Relaxed crystal structures

Rb3LuV2O8 (P-3m1), relaxed in r2SCAN+rVV10:
{"group": "P-3m1", "cell": {"a": 5.916, "c": 7.739}, "sites": [["Rb", "1a", 0, 0, 0], ["Rb", "2d", "1/3", "2/3", 0.3048], ["Lu", "1b", 0, 0, 0.5], ["V", "2d", "1/3", "2/3", 0.7434], ["O", "2d", "1/3", "2/3", 0.9562], ["O", "6i", 0.174, 0.826, 0.6672]]}

Na3YV2O8 (P-3m1), relaxed in r2SCAN+rVV10:
{"group": "P-3m1", "cell": {"a": 5.806, "c": 6.84}, "sites": [["Na", "1a", 0, 0, 0], ["Na", "2d", "1/3", "2/3", 0.348], ["Y", "1b", 0, 0, 0.5], ["V", "2d", "1/3", "2/3", 0.7932], ["O", "2d", "1/3", "2/3", 0.0332], ["O", "6i", 0.1741, 0.8259, 0.6975]]}

MgV2N4 (P-3m1), relaxed in r2SCAN+rVV10:
{"group": "P-3m1", "cell": {"a": 3.181, "c": 8.788}, "sites": [["Mg", "1a", 0, 0, 0], ["N", "2d", "1/3", "2/3", 0.1357], ["V", "2d", "1/3", "2/3", 0.3236], ["N", "2d", "1/3", "2/3", 0.6262]]}

MgV2N4 (R-3m), relaxed in r2SCAN+rVV10:
{"group": "R-3m", "cell": {"a": 3.141, "c": 29.141}, "sites": [["Mg", "3a", 0, 0, 0], ["N", "6c", 0, 0, 0.3747], ["V", "6c", 0, 0, 0.4313], ["N", "6c", 0, 0, 0.2183]]}

NaMgVO4 (R-3), relaxed in r2SCAN+rVV10:
{"group": "R-3", "cell": {"a": 5.041, "c": 25.937}, "sites": [["Na", "6c", 0, 0, 0.2167], ["Mg", "6c", 0, 0, 0.3376], ["V", "6c", 0, 0, 0.0668], ["O", "6c", 0, 0, 0.1307], ["O", "18f", 0.3328, 0.0132, 0.0457]]}

Sc5VC4F4 (P3m1), relaxed in r2SCAN+rVV10:
{"group": "P3m1", "cell": {"a": 3.276, "c": 17.95}, "sites": [["F", "1c", "2/3", "1/3", 0], ["Sc", "1a", 0, 0, 0.0617], ["C", "1b", "1/3", "2/3", 0.1367], ["V", "1c", "2/3", "1/3", 0.1868], ["C", "1b", "1/3", "2/3", 0.2258], ["Sc", "1a", 0, 0, 0.32], ["C", "1c", "2/3", "1/3", 0.39], ["Sc", "1b", "1/3", "2/3", 0.4599], ["F", "1a", 0, 0, 0.5219], ["F", "1b", "1/3", "2/3", 0.6237], ["Sc", "1a", 0, 0, 0.6834], ["C", "1c", "2/3", "1/3", 0.7543], ["Sc", "1b", "1/3", "2/3", 0.824], ["F", "1a", 0, 0, 0.8872]]}

CsBeVS4 (I-4), relaxed in r2SCAN+rVV10:
{"group": "I-4", "cell": {"a": 8.171, "c": 5.234}, "sites": [["V", "2a", 0, 0, 0], ["Be", "2b", 0, 0, 0.5], ["Cs", "2c", 0, 0.5, 0.25], ["S", "8g", 0.1829, 0.0947, 0.2524]]}

Li2VO3Cl (P21/m), relaxed in r2SCAN+rVV10:
{"group": "P2_1/m", "cell": {"a": 5.028, "b": 3.552, "c": 10.496, "beta": 102.22}, "sites": [["V", "2e", 0.1665, 0.25, 0.1113], ["O", "2e", 0.056, 0.75, 0.0723], ["O", "2e", 0.1189, 0.25, 0.2666], ["O", "2e", 0.4909, 0.25, 0.1197], ["Li", "2e", 0.7436, 0.25, 0.2778], ["Li", "2e", 0.2099, 0.75, 0.3814], ["Cl", "2e", 0.7097, 0.75, 0.4145]]}

Li2VO3Cl (C2/m), relaxed in r2SCAN+rVV10:
{"group": "C2/m", "cell": {"a": 21.145, "b": 3.593, "c": 5.126, "beta": 102.68}, "sites": [["V", "4i", 0.3043, 0, 0.1664], ["O", "4i", 0.7854, 0, 0.0626], ["O", "4i", 0.3813, 0, 0.1192], ["O", "4i", 0.3081, 0, 0.4838], ["Li", "4i", 0.3853, 0, 0.7469], ["Li", "4i", 0.933, 0, 0.2093], ["Cl", "4i", 0.9477, 0, 0.6998]]}

Rb3AlV2O8 (P-3m1), relaxed in r2SCAN+rVV10:
{"group": "P-3m1", "cell": {"a": 5.584, "c": 7.767}, "sites": [["Rb", "1a", 0, 0, 0], ["Rb", "2d", "1/3", "2/3", 0.2722], ["Al", "1b", 0, 0, 0.5], ["V", "2d", "1/3", "2/3", 0.7098], ["O", "2d", "1/3", "2/3", 0.9235], ["O", "6i", 0.1632, 0.8368, 0.6412]]}

RbBeVS4 (I-4), relaxed in r2SCAN+rVV10:
{"group": "I-4", "cell": {"a": 7.956, "c": 5.225}, "sites": [["V", "2a", 0, 0, 0], ["Be", "2b", 0, 0, 0.5], ["Rb", "2c", 0, 0.5, 0.25], ["S", "8g", 0.1851, 0.1023, 0.2528]]}

RbBeVS4 (I-4), relaxed in r2SCAN:
{"group": "I-4", "cell": {"a": 8.12, "c": 5.253}, "sites": [["V", "2a", 0, 0, 0], ["Be", "2b", 0, 0, 0.5], ["Rb", "2c", 0, 0.5, 0.25], ["S", "8g", 0.1796, 0.1028, 0.2527]]}
